Crystal record: Hf3NiC (Cmcm)

Hf3NiC was built from Hf3NiN (Cmcm; itself a constructed crystal) by replacing N by C.

How was it computed?
The geometry is from r2SCAN (500 eV cutoff) under symmetry constraints. Values from the hybrid HSE06 and PBEsol follow a separate relaxation.

Computing times, on virtual CPUs of a shared AMD EPYC server
Method | k-points | One run
r2SCAN | 11×11×4 | 88 s on 2 CPUs
PBEsol | 11×11×4 | 1.8 min on 1 CPU
r2SCAN (second run) | 11×11×4 | 52 s on 2 CPUs
HSE06 | 10×10×4 | 58 s on 16 CPUs
PBEsol+DMFT (w2dynamics) | 12×12×4 | not given
One run is the wall time to compute the 10-atom cell from scratch, at fixed geometry with those k-points, plus any analysis of its bands, orbitals and charges, which differs between methods. DMFT's k-points and times are for primitive cells, which can have fewer atoms, and one run covers its bands and all the iterations of its loop.

The properties listed below are for a state with no moment on Ni. The formation energy's elemental references include diamond-cubic C. HSE06 tends to make a metal's bands too wide and its moments too large, so a GGA is often nearer to measurement. The density of states is a broadened average over interpolated bands, and can be 20% or more from the value at the Fermi level itself.

What does the calculation predict?
Property | Method and value
Formation energy (eV/atom) | r2SCAN gives −0.677, HSE06 gives −0.645, PBEsol gives −0.633
Volume per atom (Å³) | r2SCAN gives 16.02, HSE06 gives 16.13, PBEsol gives 15.67
Bulk modulus (GPa) | r2SCAN gives 167, PBEsol gives 169
Density of states at E_F (states/eV per atom) | r2SCAN gives 0.61, HSE06 gives 0.45, PBEsol gives 0.65

It has no band gap in r2SCAN. It has none in HSE06 either. Dynamical mean-field theory (PBEsol+DMFT in w2dynamics; U = 8.9 eV and J = 0.93 eV on Ni d) describes the paramagnet at 600 K. Such results depend on U and J. The paramagnet is a Fermi liquid. It has a mass enhancement of 1.1 and no large unscreened d moment.

What is known of its stability?
At 0 K, PBEsol finds no imaginary vibration at the zone centre.

Where are the atoms?
The crystal is orthorhombic (Cmcm). Its primitive cell in JSON:
{"lattice_angstrom": [[1.6408, -5.5646, 0.0], [1.6408, 5.5646, 0.0], [0.0, 0.0, 8.7744]], "species": ["C", "C", "Ni", "Ni", "Hf", "Hf", "Hf", "Hf", "Hf", "Hf"], "fractional": [[0.0, 0.0, 0.0], [0.0, 0.0, 0.5], [0.2502, 0.7498, 0.25], [0.7498, 0.2502, 0.75], [0.9333, 0.0667, 0.25], [0.0667, 0.9333, 0.75], [0.6313, 0.3687, 0.0647], [0.3687, 0.6313, 0.9353], [0.3687, 0.6313, 0.5647], [0.6313, 0.3687, 0.4353]]}